Relaxed surfaces of Rh5Cu3Be8 (Pm-3m)

Miller indices refer to the conventional cell with roughly a = 5.4 Å. A slab's termination, or an adsorbate's site, needn't be the most stable one. Unless it was free, the lattice is the bulk crystal's, which may come from another functional.

A (110) slab (16 Be, 6 Cu and 10 Rh atoms), relaxed in RPBE with the first 16 atoms held:
32
Lattice="5.539 0 0 0 7.8333 0 0 0 20.2554" pbc="T T F"
Rh 0 0 5.911
Rh 2.769 0 6.006
Be 1.395 1.928 5.964
Be 4.144 1.928 5.964
Cu 0 3.917 5.96
Rh 2.769 3.917 6.045
Be 1.395 5.905 5.964
Be 4.144 5.905 5.964
Be 1.356 0 7.838
Be 4.183 0 7.838
Rh 0 1.958 7.878
Cu 2.769 1.958 7.878
Be 1.356 3.917 7.919
Be 4.183 3.917 7.919
Rh 0 5.875 7.878
Cu 2.769 5.875 7.878
Cu 0 0 9.778
Rh 2.769 0 9.803
Rh 0 3.917 9.841
Be 1.327 1.982 9.863
Be 4.212 1.982 9.863
Rh 2.769 3.917 9.891
Be 1.327 5.851 9.863
Be 4.212 5.851 9.863
Be 1.4 0 11.693
Be 4.139 0 11.693
Be 1.244 3.917 11.735
Be 4.295 3.917 11.735
Rh 0 1.84 11.788
Cu 2.769 1.965 11.753
Cu 2.769 5.868 11.753
Rh 0 5.993 11.788

A (110) slab (16 Be, 6 Cu and 10 Rh atoms), relaxed in RPBE with the first 16 atoms held:
32
Lattice="5.539 0 0 0 7.8333 0 0 0 20.2554" pbc="T T F"
Be 1.397 0 6.028
Be 4.142 0 6.028
Rh 0 1.852 5.979
Cu 2.769 1.98 6.008
Be 1.253 3.917 6.036
Be 4.286 3.917 6.036
Cu 2.769 5.853 6.008
Rh 0 5.981 5.979
Cu 0 0 7.919
Rh 2.769 0 7.919
Be 1.356 1.999 7.919
Be 4.183 1.999 7.919
Rh 0 3.917 7.919
Rh 2.769 3.917 7.919
Be 1.356 5.835 7.919
Be 4.183 5.835 7.919
Cu 2.769 1.941 9.838
Be 1.381 3.917 9.832
Be 4.158 3.917 9.832
Cu 2.769 5.892 9.838
Rh 0 1.957 9.896
Rh 0 5.876 9.896
Be 1.356 0 9.96
Be 4.183 0 9.96
Rh 2.769 3.917 11.7
Rh 2.769 0 11.772
Be 1.406 1.926 11.787
Be 4.133 1.926 11.787
Cu 0 3.917 11.789
Be 1.406 5.907 11.787
Be 4.133 5.907 11.787
Rh 0 0 11.872

A (110) slab with H added as an adsorbate (16 Be, 6 Cu, 1 H and 10 Rh atoms), relaxed in RPBE with the first 16 atoms held:
33
Lattice="5.539 0 0 0 7.8333 0 0 0 20.2554" pbc="T T F"
Be 1.397 0 6.028
Be 4.142 0 6.028
Rh 0 1.852 5.979
Cu 2.769 1.98 6.008
Be 1.253 3.917 6.036
Be 4.286 3.917 6.036
Cu 2.769 5.853 6.008
Rh 0 5.981 5.979
Cu 0 0 7.919
Rh 2.769 0 7.919
Be 1.356 1.999 7.919
Be 4.183 1.999 7.919
Rh 0 3.917 7.919
Rh 2.769 3.917 7.919
Be 1.356 5.835 7.919
Be 4.183 5.835 7.919
Cu 2.775 1.944 9.846
Be 1.391 3.918 9.83
Be 4.145 3.926 9.833
Cu 2.768 5.905 9.83
Be 1.349 0.017 9.934
Rh 5.536 1.955 9.902
Rh 5.537 5.888 9.882
Be 4.18 7.828 10
Rh 2.759 3.944 11.695
Be 4.123 1.924 11.825
Be 1.415 1.972 11.788
Cu 5.524 3.925 11.771
Be 1.382 5.885 11.77
Be 4.147 5.925 11.776
Rh 2.744 7.816 11.818
Rh 0.019 0.006 11.923
H 4.121 0.598 12.835

A (110) slab with H added as an adsorbate (16 Be, 6 Cu, 1 H and 10 Rh atoms), relaxed in RPBE with the first 16 atoms held:
33
Lattice="5.539 0 0 0 7.8333 0 0 0 20.2554" pbc="T T F"
Rh 0 0 5.911
Rh 2.769 0 6.006
Be 1.395 1.928 5.964
Be 4.144 1.928 5.964
Cu 0 3.917 5.96
Rh 2.769 3.917 6.045
Be 1.395 5.905 5.964
Be 4.144 5.905 5.964
Be 1.356 0 7.838
Be 4.183 0 7.838
Rh 0 1.958 7.878
Cu 2.769 1.958 7.878
Be 1.356 3.917 7.919
Be 4.183 3.917 7.919
Rh 0 5.875 7.878
Cu 2.769 5.875 7.878
Rh 2.764 7.83 9.784
Cu 5.535 7.823 9.775
Be 1.316 1.977 9.879
Be 4.223 1.987 9.866
Rh 0.009 3.927 9.852
Rh 2.77 3.916 9.853
Be 4.199 5.837 9.912
Be 1.335 5.853 9.853
Be 4.135 0.027 11.667
Be 1.406 0.061 11.671
Cu 2.766 1.992 11.736
Be 4.268 3.938 11.697
Rh 5.528 1.863 11.795
Be 1.288 3.977 11.774
Cu 2.779 5.899 11.786
Rh 0.054 6.041 11.831
H 1.416 5.293 12.781

A (110) slab with H added as an adsorbate (16 Be, 6 Cu, 1 H and 10 Rh atoms), relaxed in RPBE with the first 16 atoms held:
33
Lattice="5.539 0 0 0 7.8333 0 0 0 20.2554" pbc="T T F"
Be 1.397 0 6.028
Be 4.142 0 6.028
Rh 0 1.852 5.979
Cu 2.769 1.98 6.008
Be 1.253 3.917 6.036
Be 4.286 3.917 6.036
Cu 2.769 5.853 6.008
Rh 0 5.981 5.979
Cu 0 0 7.919
Rh 2.769 0 7.919
Be 1.356 1.999 7.919
Be 4.183 1.999 7.919
Rh 0 3.917 7.919
Rh 2.769 3.917 7.919
Be 1.356 5.835 7.919
Be 4.183 5.835 7.919
Be 1.394 3.904 9.82
Be 4.145 3.904 9.82
Cu 2.769 5.894 9.811
Rh 0 1.947 9.891
Cu 2.769 1.93 9.87
Rh 0 5.878 9.899
Be 1.355 7.816 9.961
Be 4.184 7.816 9.961
Rh 2.769 3.912 11.684
Rh 2.769 0.004 11.779
Cu 0 3.979 11.755
Be 1.442 5.941 11.75
Be 4.097 5.941 11.75
Rh 0 0.029 11.891
Be 1.371 1.924 11.869
Be 4.168 1.924 11.869
H 0 1.408 12.892
